Relaxed structures from a DFT study of an adlayer of SiH3 on Si-terminated Mo3Si(110)

They can include metastable forms and reference structures, such as a clean host or a free molecule. Learned potentials proposed many of the starting structures, and made any amorphous part.

A slab (H30Mo48Si34), relaxed in rev-vdW-DF2 with the first 32 atoms held:
112
Lattice="11.9807 0 0 -3.9936 11.2955 0 0 0 22.5" pbc="T T F"
Si 5.99 0 6
Si 9.984 1.412 6
Si 1.997 2.824 6
Si 5.99 4.236 6
Si -1.997 5.648 6
Si 1.997 7.06 6
Si 5.99 8.472 6
Si -1.997 9.884 6
Mo 0.499 0.706 6.865
Mo 3.494 0.706 6.865
Mo -0.499 3.53 6.865
Mo 8.486 3.53 6.865
Mo 4.493 6.354 6.865
Mo 7.488 6.354 6.865
Mo 0.499 9.178 6.865
Mo 3.494 9.178 6.865
Mo 7.987 0.706 7.729
Mo 5.99 2.118 7.729
Mo 3.994 3.53 7.729
Mo 1.997 4.942 7.729
Mo 0 6.354 7.729
Mo -1.997 7.766 7.729
Mo 7.987 9.178 7.729
Mo 5.99 10.589 7.729
Mo 1.498 2.118 8.594
Mo 10.483 2.118 8.594
Mo 6.489 4.942 8.594
Mo 9.485 4.942 8.594
Mo 2.496 7.766 8.594
Mo 5.491 7.766 8.594
Mo -1.498 10.589 8.594
Mo 1.498 10.589 8.594
Si 0.015 0.028 9.445
Si 3.985 1.414 9.444
Si 7.973 2.816 9.437
Si 0.003 4.249 9.445
Si 4.002 5.668 9.436
Si 7.992 7.054 9.441
Si -0.007 8.458 9.421
Si 3.988 9.869 9.457
Mo 6.518 0.726 10.323
Mo 9.459 0.68 10.305
Mo 5.479 3.494 10.314
Mo 2.545 3.6 10.261
Mo 1.495 6.328 10.337
Mo -1.435 6.432 10.331
Mo -2.533 9.157 10.309
Mo 6.522 9.255 10.253
Mo 9.95 3.531 11.115
Mo 0.011 10.539 11.139
Mo 1.981 0.664 11.229
Mo -0.007 2.112 11.189
Mo 7.972 4.921 11.183
Mo 5.945 6.338 11.156
Mo 1.944 9.146 11.164
Mo 3.945 7.734 11.25
Mo 4.438 1.924 12.044
Mo 8.364 7.646 12.041
Mo 0.454 4.8 12.085
Mo 3.597 4.991 12.13
Mo 4.379 10.493 12.075
Mo 7.491 10.699 12.134
Mo 7.527 2.152 12.155
Mo -0.423 7.882 12.205
Si 2.112 2.937 12.571
Si -1.962 5.652 12.64
Si 6.076 8.595 12.561
Si 9.945 1.344 12.751
Si 5.98 4.069 12.784
Si -2.094 9.764 12.787
Si 1.932 6.877 12.93
Si 2.009 11.276 12.866
Si 2.991 0.715 13.698
Si 7.271 6.108 13.718
Si 3.732 8.741 13.706
H 4.345 1.75 13.827
Si -0.481 3.187 13.76
H 8.227 7.511 13.831
H 0.429 4.681 13.877
H 4.358 10.364 13.873
H 7.128 1.938 13.954
H 3.37 5.086 14.002
H 7.202 10.89 13.977
H -0.357 7.971 14.081
H -0.382 10.93 14.536
Si 8.638 2.042 14.574
H 10.419 3.763 14.631
H 6.162 6.671 14.551
Si -1.337 6.782 14.561
H 2.522 9.019 14.568
Si -3.489 10.162 14.634
H 2.141 1.444 14.705
H 0.293 2.33 14.719
Si 4.652 4.374 14.664
H 8.081 5.299 14.702
H 4.695 8.114 14.68
H 4.101 3.174 15.348
H 8.527 3.319 15.335
Si 1.788 11.003 15.294
H -0.479 5.954 15.447
Si 2.029 6.749 15.369
H -2.282 7.543 15.428
H 7.904 9.011 15.374
H 8.633 0.916 15.549
H -3.168 11.232 15.627
H 1.695 5.332 15.738
H 4.994 5.382 15.706
H 5.313 1.043 15.808
H 0.892 9.959 15.88
H 3.132 10.777 15.918
H 3.374 7.008 15.956
H 1.084 7.678 16.059

A slab (H30Mo48Si34), relaxed in rev-vdW-DF2 with the first 32 atoms held:
112
Lattice="11.9807 0 0 -3.9936 11.2955 0 0 0 22.5" pbc="T T F"
Si 5.99 0 6
Si 9.984 1.412 6
Si 1.997 2.824 6
Si 5.99 4.236 6
Si -1.997 5.648 6
Si 1.997 7.06 6
Si 5.99 8.472 6
Si -1.997 9.884 6
Mo 0.499 0.706 6.865
Mo 3.494 0.706 6.865
Mo -0.499 3.53 6.865
Mo 8.486 3.53 6.865
Mo 4.493 6.354 6.865
Mo 7.488 6.354 6.865
Mo 0.499 9.178 6.865
Mo 3.494 9.178 6.865
Mo 7.987 0.706 7.729
Mo 5.99 2.118 7.729
Mo 3.994 3.53 7.729
Mo 1.997 4.942 7.729
Mo 0 6.354 7.729
Mo -1.997 7.766 7.729
Mo 7.987 9.178 7.729
Mo 5.99 10.589 7.729
Mo 1.498 2.118 8.594
Mo 10.483 2.118 8.594
Mo 6.489 4.942 8.594
Mo 9.485 4.942 8.594
Mo 2.496 7.766 8.594
Mo 5.491 7.766 8.594
Mo -1.498 10.589 8.594
Mo 1.498 10.589 8.594
Si 0.012 0.023 9.443
Si 3.978 1.409 9.445
Si 7.984 2.8 9.429
Si 3.993 5.648 9.423
Si 7.996 7.075 9.413
Si -0.018 8.458 9.428
Si 3.999 9.895 9.447
Si 0 4.217 9.46
Mo 6.52 0.738 10.335
Mo 9.468 0.681 10.343
Mo 5.473 3.481 10.288
Mo 2.551 3.591 10.313
Mo 1.48 6.317 10.303
Mo -1.447 6.392 10.322
Mo -2.538 9.128 10.34
Mo 6.506 9.256 10.264
Mo 7.994 4.945 11.081
Mo 5.983 6.354 11.109
Mo 1.968 9.185 11.128
Mo 0.025 10.569 11.137
Mo 1.971 0.673 11.21
Mo 9.927 3.524 11.181
Mo 3.974 7.751 11.199
Mo -0.045 2.084 11.255
Mo 4.464 1.956 12.047
Mo 0.345 4.854 12.043
Mo 8.377 7.613 11.995
Mo 7.559 2.18 12.102
Mo 3.593 5.03 12.147
Mo -0.424 7.874 12.111
Mo 4.415 10.433 12.1
Mo 7.52 10.665 12.098
Si 2.065 2.912 12.632
Si 6.115 8.518 12.6
Si 5.966 4.259 12.687
Si 1.965 6.933 12.747
Si -2.013 5.736 12.784
Si -2.047 9.731 12.765
Si 6.067 0.022 12.866
Si 9.87 1.239 12.926
Si 3.129 0.555 13.665
Si -0.535 3.17 13.723
Si 3.704 8.67 13.741
H 4.345 1.788 13.838
H 0.266 4.65 13.834
H -0.639 8.106 13.944
H 4.366 10.265 13.896
H 7.527 1.988 13.967
H 3.757 5.233 14.018
H 7.335 10.819 13.964
Si 7.056 3.434 14.503
H -0.167 10.806 14.504
H 0.407 2.445 14.645
H 10.322 3.546 14.646
Si 2.874 4.003 14.553
Si 0.599 7.27 14.587
H 2.54 9.058 14.604
Si -3.454 9.965 14.607
H 2.165 1.135 14.665
H 4.574 7.882 14.696
H 8.336 4.061 14.912
Si 9.272 6.26 15.048
H 7.782 6.418 15.13
H 7.822 8.814 15.225
H -0.001 6.091 15.264
Si 1.885 11.185 15.308
Si 9.877 1.074 15.363
H 3.844 3.282 15.427
H 1.891 4.714 15.424
H -2.116 7.577 15.453
H 5.619 10.921 15.646
H 6.299 2.996 15.706
H 0.928 8.254 15.655
H -3.036 10.906 15.691
H 5.195 1.139 15.773
H 3.293 11.245 15.817
H 8.789 1.888 15.986
H 11.142 1.414 16.078
H 9.703 5.281 16.096
H 1.221 10.087 16.067

A slab (H36Mo48Si36), relaxed in rev-vdW-DF2 with the first 32 atoms held:
120
Lattice="11.9807 0 0 -3.9936 11.2955 0 0 0 22.5" pbc="T T F"
Si 5.99 0 6
Si 9.984 1.412 6
Si 1.997 2.824 6
Si 5.99 4.236 6
Si -1.997 5.648 6
Si 1.997 7.06 6
Si 5.99 8.472 6
Si -1.997 9.884 6
Mo 0.499 0.706 6.865
Mo 3.494 0.706 6.865
Mo -0.499 3.53 6.865
Mo 8.486 3.53 6.865
Mo 4.493 6.354 6.865
Mo 7.488 6.354 6.865
Mo 0.499 9.178 6.865
Mo 3.494 9.178 6.865
Mo 7.987 0.706 7.729
Mo 5.99 2.118 7.729
Mo 3.994 3.53 7.729
Mo 1.997 4.942 7.729
Mo 0 6.354 7.729
Mo -1.997 7.766 7.729
Mo 7.987 9.178 7.729
Mo 5.99 10.589 7.729
Mo 1.498 2.118 8.594
Mo 10.483 2.118 8.594
Mo 6.489 4.942 8.594
Mo 9.485 4.942 8.594
Mo 2.496 7.766 8.594
Mo 5.491 7.766 8.594
Mo -1.498 10.589 8.594
Mo 1.498 10.589 8.594
Si 0.008 0.02 9.438
Si 3.989 1.404 9.436
Si 7.98 2.808 9.439
Si 7.972 7.058 9.435
Si -0.007 8.461 9.431
Si 0.001 4.232 9.457
Si 4.007 5.67 9.451
Si 3.986 9.877 9.461
Mo 2.532 3.592 10.245
Mo 9.477 0.694 10.326
Mo 6.535 0.756 10.337
Mo 5.478 3.485 10.29
Mo 1.49 6.339 10.336
Mo -1.453 6.399 10.314
Mo -2.529 9.152 10.304
Mo 6.515 9.238 10.258
Mo 8.03 4.929 11.112
Mo 0.011 10.576 11.118
Mo 1.965 0.67 11.182
Mo 9.958 3.53 11.17
Mo 5.949 6.305 11.229
Mo 1.966 9.16 11.166
Mo -0.049 2.079 11.257
Mo 3.933 7.723 11.252
Mo 4.41 1.948 12.04
Mo 8.441 7.561 12.007
Mo 0.396 4.85 12.065
Mo 3.492 5.01 12.123
Mo 4.395 10.495 12.051
Mo 7.546 10.642 12.103
Mo -0.46 7.857 12.185
Mo 7.593 2.281 12.256
Si 2.099 2.925 12.541
Si 6.08 8.604 12.57
H 0.664 9.387 12.575
Si 5.837 4.099 12.709
Si -2.074 9.752 12.735
Si 6.085 0.111 12.837
Si -1.906 5.699 12.85
Si 9.874 1.235 12.925
Si 1.864 6.864 12.98
Si 6.881 6.412 13.59
Si 3.086 0.579 13.664
Si -0.204 3.019 13.674
Si 3.646 8.777 13.7
H 4.328 1.778 13.817
H 8.314 7.276 13.797
H 4.337 10.357 13.842
H 7.397 1.772 13.934
H 0.348 4.656 13.861
H 7.444 10.953 13.944
H 3.276 5.06 14.003
Si 7.667 3.51 14.422
H 7.577 5.169 14.427
H 10.547 3.253 14.483
H 2.433 9.114 14.54
H -0.162 10.842 14.47
Si 4.564 4.352 14.639
Si -1.014 8.107 14.613
Si 8.474 9.91 14.613
H 2.147 1.139 14.688
H 0.701 2.433 14.723
H 4.548 8.13 14.707
H 6.247 6.903 14.852
H 9.049 3.769 15.059
H -2.42 8.164 15.17
H 7.561 8.912 15.231
Si 9.943 0.963 15.334
Si -1.887 5.458 15.286
Si 1.932 11.226 15.262
H 4.003 3.188 15.371
Si 2.024 6.696 15.401
H -0.8 6.676 15.5
H 4.992 5.37 15.636
H 5.713 10.806 15.618
H 5.372 1.255 15.702
H 6.829 3.325 15.657
H 1.517 5.317 15.705
H -0.329 8.939 15.652
H -2.978 10.79 15.698
H 3.354 11.178 15.725
H 11.23 1.325 16.003
H 8.866 1.741 16.024
H 3.403 6.782 15.956
H -1.035 4.57 16.139
H 8.972 6.002 16.118
H 1.215 10.184 16.054
H 1.226 7.676 16.188

A slab (H36Mo48Si36), relaxed in rev-vdW-DF2 with the first 32 atoms held:
120
Lattice="11.9807 0 0 -3.9936 11.2955 0 0 0 22.5" pbc="T T F"
Si 5.99 0 6
Si 9.984 1.412 6
Si 1.997 2.824 6
Si 5.99 4.236 6
Si -1.997 5.648 6
Si 1.997 7.06 6
Si 5.99 8.472 6
Si -1.997 9.884 6
Mo 0.499 0.706 6.865
Mo 3.494 0.706 6.865
Mo -0.499 3.53 6.865
Mo 8.486 3.53 6.865
Mo 4.493 6.354 6.865
Mo 7.488 6.354 6.865
Mo 0.499 9.178 6.865
Mo 3.494 9.178 6.865
Mo 7.987 0.706 7.729
Mo 5.99 2.118 7.729
Mo 3.994 3.53 7.729
Mo 1.997 4.942 7.729
Mo 0 6.354 7.729
Mo -1.997 7.766 7.729
Mo 7.987 9.178 7.729
Mo 5.99 10.589 7.729
Mo 1.498 2.118 8.594
Mo 10.483 2.118 8.594
Mo 6.489 4.942 8.594
Mo 9.485 4.942 8.594
Mo 2.496 7.766 8.594
Mo 5.491 7.766 8.594
Mo -1.498 10.589 8.594
Mo 1.498 10.589 8.594
Si 0.012 0.015 9.448
Si 3.986 1.407 9.422
Si 7.982 2.809 9.436
Si 7.97 7.049 9.443
Si -0.019 8.442 9.438
Si 3.991 9.873 9.449
Si -0.007 4.23 9.461
Si 4.012 5.675 9.451
Mo 2.528 3.597 10.247
Mo 9.471 0.691 10.32
Mo 6.535 0.757 10.331
Mo 5.477 3.494 10.287
Mo 1.493 6.333 10.327
Mo -2.526 9.137 10.287
Mo 6.532 9.235 10.263
Mo -1.458 6.401 10.36
Mo 8.033 4.918 11.119
Mo 0.032 10.564 11.107
Mo 1.98 0.673 11.202
Mo 9.95 3.52 11.179
Mo 5.957 6.305 11.24
Mo 1.948 9.17 11.158
Mo -0.053 2.068 11.256
Mo 3.928 7.728 11.251
Mo 4.431 1.954 12.016
Mo 8.457 7.564 12.035
Mo 4.383 10.494 12.034
Mo 0.388 4.855 12.054
Mo 3.493 5.017 12.116
Mo 7.557 2.241 12.222
Mo -0.445 7.889 12.225
Mo 7.53 10.642 12.183
Si 2.098 2.942 12.543
Si 6.073 8.582 12.557
Si 5.832 4.107 12.715
Si -2.099 9.824 12.679
Si 6.022 0.035 12.827
Si 9.852 1.234 12.935
Si -1.91 5.687 12.931
Si 1.891 6.923 12.929
Si 6.923 6.385 13.609
Si 3.074 0.702 13.663
Si -0.225 3.024 13.661
Si 3.674 8.776 13.7
H 4.389 1.821 13.794
H 8.306 7.348 13.823
H 4.347 10.371 13.825
H 7.378 1.788 13.933
H 0.331 4.657 13.853
H 7.048 10.774 13.882
H 3.248 5.118 13.987
H -0.234 7.544 13.965
H 10.455 3.242 14.354
Si 7.57 3.47 14.418
H 7.6 5.156 14.451
H -0.196 10.939 14.451
Si 4.517 4.386 14.627
Si -1.362 8.659 14.581
H 2.477 9.119 14.559
Si 8.396 10.059 14.591
H 2.205 1.314 14.721
H 4.599 8.146 14.7
H 0.609 2.443 14.764
H 6.254 6.887 14.848
H 8.992 3.569 14.866
H -2.353 7.777 15.235
Si 1.918 11.206 15.26
Si 9.844 1.024 15.367
H 3.953 3.221 15.358
Si -1.79 5.507 15.442
Si 1.969 6.783 15.356
H 7.665 9.007 15.353
H -3.23 11.171 15.522
H 4.941 5.406 15.625
H -0.53 9.288 15.639
H 5.387 1.245 15.708
H 6.755 3.306 15.667
H 1.522 5.386 15.676
H 5.753 10.849 15.658
H 3.329 11.111 15.739
H -0.722 6.455 15.877
H 8.656 1.673 16.002
H 3.311 6.951 15.982
H 1.064 7.761 16.022
H 1.168 10.176 16.036
H 11.046 1.529 16.095
H -1.331 4.237 16.088
H 8.923 5.907 16.141

A slab (H36Mo48Si36), relaxed in rev-vdW-DF2 with the first 32 atoms held:
120
Lattice="11.9807 0 0 -3.9936 11.2955 0 0 0 22.5" pbc="T T F"
Si 5.99 0 6
Si 9.984 1.412 6
Si 1.997 2.824 6
Si 5.99 4.236 6
Si -1.997 5.648 6
Si 1.997 7.06 6
Si 5.99 8.472 6
Si -1.997 9.884 6
Mo 0.499 0.706 6.865
Mo 3.494 0.706 6.865
Mo -0.499 3.53 6.865
Mo 8.486 3.53 6.865
Mo 4.493 6.354 6.865
Mo 7.488 6.354 6.865
Mo 0.499 9.178 6.865
Mo 3.494 9.178 6.865
Mo 7.987 0.706 7.729
Mo 5.99 2.118 7.729
Mo 3.994 3.53 7.729
Mo 1.997 4.942 7.729
Mo 0 6.354 7.729
Mo -1.997 7.766 7.729
Mo 7.987 9.178 7.729
Mo 5.99 10.589 7.729
Mo 1.498 2.118 8.594
Mo 10.483 2.118 8.594
Mo 6.489 4.942 8.594
Mo 9.485 4.942 8.594
Mo 2.496 7.766 8.594
Mo 5.491 7.766 8.594
Mo -1.498 10.589 8.594
Mo 1.498 10.589 8.594
Si 0.015 0.014 9.44
Si 3.971 1.399 9.43
Si 7.988 2.806 9.423
Si 3.99 5.658 9.435
Si 7.986 7.064 9.441
Si -0.012 8.458 9.436
Si 0.003 4.232 9.46
Si 3.989 9.872 9.456
Mo 9.471 0.695 10.316
Mo 6.531 0.753 10.324
Mo 5.477 3.482 10.258
Mo 2.535 3.595 10.297
Mo 1.484 6.339 10.335
Mo -1.461 6.4 10.316
Mo -2.528 9.141 10.316
Mo 6.516 9.233 10.261
Mo 8.021 4.926 11.099
Mo 0.018 10.569 11.114
Mo 1.969 0.662 11.208
Mo -0.064 2.074 11.239
Mo 9.949 3.532 11.179
Mo 5.957 6.317 11.184
Mo 3.932 7.702 11.246
Mo 1.973 9.155 11.155
Mo 4.458 1.943 12.004
Mo 4.391 10.495 12.047
Mo 0.38 4.87 12.06
Mo 8.381 7.576 12.077
Mo 7.525 10.664 12.091
Mo 7.568 2.257 12.186
Mo 3.509 5.01 12.157
Mo -0.455 7.849 12.199
Si 2.044 2.858 12.581
Si 5.832 4.125 12.634
Si 6.048 8.611 12.571
H 0.662 9.362 12.567
Si 6.083 0.107 12.826
Si -1.952 5.713 12.835
Si -2.099 9.721 12.751
Si 9.836 1.222 12.919
Si 1.85 6.854 13.063
Si 3.109 0.534 13.632
Si -0.376 3.055 13.641
Si 6.815 6.363 13.617
Si 3.57 8.806 13.67
H 4.352 1.716 13.786
H 4.334 10.358 13.835
H 7.37 1.874 13.94
H 0.284 4.636 13.87
H 8.244 7.366 13.866
H 7.363 10.895 13.946
H 3.745 5.065 14.006
H 10.36 3.347 14.423
Si 7.389 3.53 14.398
H 2.325 9.255 14.403
H -0.175 10.77 14.447
Si 2.949 3.777 14.519
H 7.552 5.262 14.473
Si -0.74 8.055 14.648
Si -3.461 10.024 14.632
H 2.227 1.152 14.686
H 0.45 2.363 14.684
H 5.967 6.777 14.783
H 4.365 8.127 14.751
H 8.796 3.733 14.936
Si 9.853 1.007 15.347
Si -1.951 5.522 15.256
H 7.758 8.943 15.312
Si 1.939 11.208 15.257
H 4.001 3.139 15.358
H 1.869 4.281 15.405
H -1.957 8.516 15.42
H -0.788 6.605 15.494
H 6.531 3.397 15.614
Si 2.273 6.866 15.578
H 0.325 8.473 15.618
H 5.697 10.84 15.632
H 5.427 1.269 15.671
H -3.028 11.012 15.664
H 3.348 11.096 15.738
H 3.538 6.11 15.865
H 8.697 1.727 15.966
H 8.914 6.158 16.031
H 11.073 1.454 16.083
H 1.16 10.237 16.078
H -1.251 4.566 16.177
H 1.167 6.108 16.242
H 2.395 8.16 16.309

A slab (H36Mo48Si36), relaxed in rev-vdW-DF2 with the first 32 atoms held:
120
Lattice="11.9807 0 0 -3.9936 11.2955 0 0 0 22.5" pbc="T T F"
Si 5.99 0 6
Si 9.984 1.412 6
Si 1.997 2.824 6
Si 5.99 4.236 6
Si -1.997 5.648 6
Si 1.997 7.06 6
Si 5.99 8.472 6
Si -1.997 9.884 6
Mo 0.499 0.706 6.865
Mo 3.494 0.706 6.865
Mo -0.499 3.53 6.865
Mo 8.486 3.53 6.865
Mo 4.493 6.354 6.865
Mo 7.488 6.354 6.865
Mo 0.499 9.178 6.865
Mo 3.494 9.178 6.865
Mo 7.987 0.706 7.729
Mo 5.99 2.118 7.729
Mo 3.994 3.53 7.729
Mo 1.997 4.942 7.729
Mo 0 6.354 7.729
Mo -1.997 7.766 7.729
Mo 7.987 9.178 7.729
Mo 5.99 10.589 7.729
Mo 1.498 2.118 8.594
Mo 10.483 2.118 8.594
Mo 6.489 4.942 8.594
Mo 9.485 4.942 8.594
Mo 2.496 7.766 8.594
Mo 5.491 7.766 8.594
Mo -1.498 10.589 8.594
Mo 1.498 10.589 8.594
Si 0.017 0.017 9.449
Si 3.964 1.401 9.441
Si 7.991 2.797 9.429
Si 3.986 5.646 9.413
Si 7.989 7.06 9.427
Si -0.011 8.46 9.445
Si 3.998 9.897 9.441
Si 0 4.231 9.459
Mo 6.519 0.74 10.339
Mo 9.461 0.673 10.35
Mo 5.477 3.479 10.26
Mo 2.535 3.602 10.302
Mo 1.464 6.339 10.312
Mo -1.46 6.4 10.34
Mo -2.514 9.13 10.307
Mo 6.53 9.244 10.26
Mo 8.018 4.921 11.109
Mo 3.939 7.717 11.133
Mo 0.055 10.557 11.117
Mo 1.973 0.665 11.236
Mo -0.059 2.093 11.221
Mo 9.949 3.545 11.181
Mo 5.955 6.318 11.152
Mo 1.998 9.157 11.167
Mo 4.507 1.929 12.01
Mo 7.558 2.185 12.121
Mo 0.396 4.897 12.056
Mo 3.523 5.058 12.145
Mo 8.378 7.58 12.052
Mo 4.357 10.467 12.066
Mo 7.485 10.686 12.097
Mo -0.425 7.877 12.227
Si 2.059 2.896 12.596
Si 6.047 8.535 12.559
Si 5.833 4.137 12.651
Si -2.15 9.741 12.722
Si 6.077 0.014 12.907
Si 9.875 1.268 12.922
Si -1.952 5.758 12.889
Si 1.962 7.033 12.941
Si 3.002 0.685 13.562
Si 6.904 6.261 13.617
Si -0.409 3.155 13.664
H 4.399 1.684 13.804
H 8.196 7.473 13.833
H 7.359 1.933 13.904
H 0.33 4.714 13.855
H -0.502 7.396 13.934
H 3.728 5.142 14.001
H 4.133 10.297 13.972
H 7.202 10.72 13.961
H 8.809 3.762 14.227
Si 7.341 3.569 14.32
H -0.277 10.732 14.345
Si 4.92 8.996 14.431
Si -0.273 9.089 14.389
Si 2.929 3.86 14.534
H 0.449 2.385 14.628
H 10.43 3.547 14.58
H 7.737 5.35 14.555
H 3.892 7.965 14.65
Si -3.439 10.102 14.615
H 5.94 6.638 14.71
H 2.392 1.155 14.85
H 1.142 9.119 14.889
Si -2.007 5.72 15.34
Si 6.033 0.043 15.36
Si 9.794 1.326 15.366
H 4.001 3.232 15.362
H 1.84 4.34 15.425
Si 2.192 7.082 15.425
H 8.041 8.935 15.389
H -1.112 9.016 15.631
H -3.115 11.197 15.57
H 6.767 3.479 15.691
H -2.358 7.124 15.729
H 5.59 9.379 15.701
H 9.107 0.074 15.781
H 6.677 1.316 15.796
H -0.625 5.447 15.828
H 8.964 2.427 15.936
H 3.298 6.164 15.871
H 0.902 6.523 15.936
H 2.869 10.256 15.972
H 4.71 0.056 16.067
H 11.106 1.344 16.077
H 9.084 4.852 16.175
H 2.423 8.304 16.248

A slab (H39Mo48Si37), relaxed in rev-vdW-DF2 with the first 32 atoms held:
124
Lattice="11.9807 0 0 -3.9936 11.2955 0 0 0 22.5" pbc="T T F"
Si 5.99 0 6
Si 9.984 1.412 6
Si 1.997 2.824 6
Si 5.99 4.236 6
Si -1.997 5.648 6
Si 1.997 7.06 6
Si 5.99 8.472 6
Si -1.997 9.884 6
Mo 0.499 0.706 6.865
Mo 3.494 0.706 6.865
Mo -0.499 3.53 6.865
Mo 8.486 3.53 6.865
Mo 4.493 6.354 6.865
Mo 7.488 6.354 6.865
Mo 0.499 9.178 6.865
Mo 3.494 9.178 6.865
Mo 7.987 0.706 7.729
Mo 5.99 2.118 7.729
Mo 3.994 3.53 7.729
Mo 1.997 4.942 7.729
Mo 0 6.354 7.729
Mo -1.997 7.766 7.729
Mo 7.987 9.178 7.729
Mo 5.99 10.589 7.729
Mo 1.498 2.118 8.594
Mo 10.483 2.118 8.594
Mo 6.489 4.942 8.594
Mo 9.485 4.942 8.594
Mo 2.496 7.766 8.594
Mo 5.491 7.766 8.594
Mo -1.498 10.589 8.594
Mo 1.498 10.589 8.594
Si 0.008 0.01 9.44
Si 3.982 1.404 9.416
Si 7.992 2.814 9.433
Si 3.985 5.659 9.431
Si 7.98 7.063 9.445
Si -0.024 8.446 9.434
Si 3.997 9.88 9.444
Si 0 4.231 9.464
Mo 9.469 0.686 10.33
Mo 6.539 0.768 10.333
Mo 5.483 3.483 10.265
Mo 2.529 3.594 10.274
Mo -1.459 6.376 10.344
Mo 1.486 6.36 10.331
Mo -2.523 9.14 10.315
Mo 6.515 9.224 10.269
Mo 7.994 4.947 11.105
Mo 1.965 9.202 11.11
Mo 0.032 10.571 11.116
Mo 1.969 0.648 11.19
Mo -0.051 2.073 11.232
Mo 9.952 3.522 11.158
Mo 5.918 6.334 11.173
Mo 3.891 7.719 11.264
Mo 4.444 1.938 11.984
Mo 0.384 4.889 12.057
Mo 3.509 5.004 12.122
Mo 8.419 7.555 12.059
Mo 4.41 10.464 12.056
Mo 7.552 10.625 12.104
Mo 7.585 2.23 12.238
Mo -0.437 7.901 12.171
Si 2.038 2.862 12.553
H 8.682 3.752 12.59
Si 6.074 8.561 12.589
Si 5.763 4.136 12.682
Si 6.047 0.042 12.807
Si -2.047 9.736 12.751
Si 9.893 1.179 12.918
Si -1.86 5.784 12.945
Si 1.882 6.777 13.11
H 0.871 8.201 13.347
Si 3.097 0.567 13.635
Si -0.36 3.077 13.639
Si 6.88 6.257 13.553
Si 3.614 8.768 13.708
H 4.356 1.734 13.762
H 0.329 4.656 13.849
H 8.288 7.256 13.84
H 4.344 10.324 13.846
H 7.418 1.842 13.972
H 3.767 5.13 13.968
H 7.424 10.886 13.955
H 7.895 4.963 14.291
H 10.363 3.381 14.42
Si 7.132 3.559 14.417
Si 2.966 3.82 14.459
H 2.392 9.237 14.468
H -0.139 10.898 14.499
H 2.158 1.182 14.643
Si -3.449 9.929 14.634
H 0.479 2.411 14.687
Si -0.77 8.166 14.697
H 6.196 6.567 14.849
H 4.443 8.098 14.771
Si 2.014 11.294 15.239
Si 9.931 1.014 15.332
H 3.993 3.138 15.281
H 1.889 4.324 15.347
H -2.148 8.277 15.313
H 7.693 8.883 15.277
Si 9.896 5.199 15.373
H -0.188 6.985 15.417
H -0.079 9.295 15.376
H 5.54 1.393 15.582
H 5.709 10.858 15.63
Si 2.146 6.781 15.653
H -2.977 10.875 15.691
H 3.441 11.224 15.667
H 8.829 1.81 15.937
H 9.15 4.022 15.933
H 3.535 6.245 15.889
H 11.188 1.401 16.038
H -0.721 5.046 15.968
H 9.159 6.344 16.01
H 1.274 10.389 16.166
H 2.082 8.135 16.277
H 1.252 5.901 16.461
Si 6.607 3.674 16.729
H 5.164 3.471 17.029
H 6.983 5.073 17.096
H 7.42 2.7 17.509
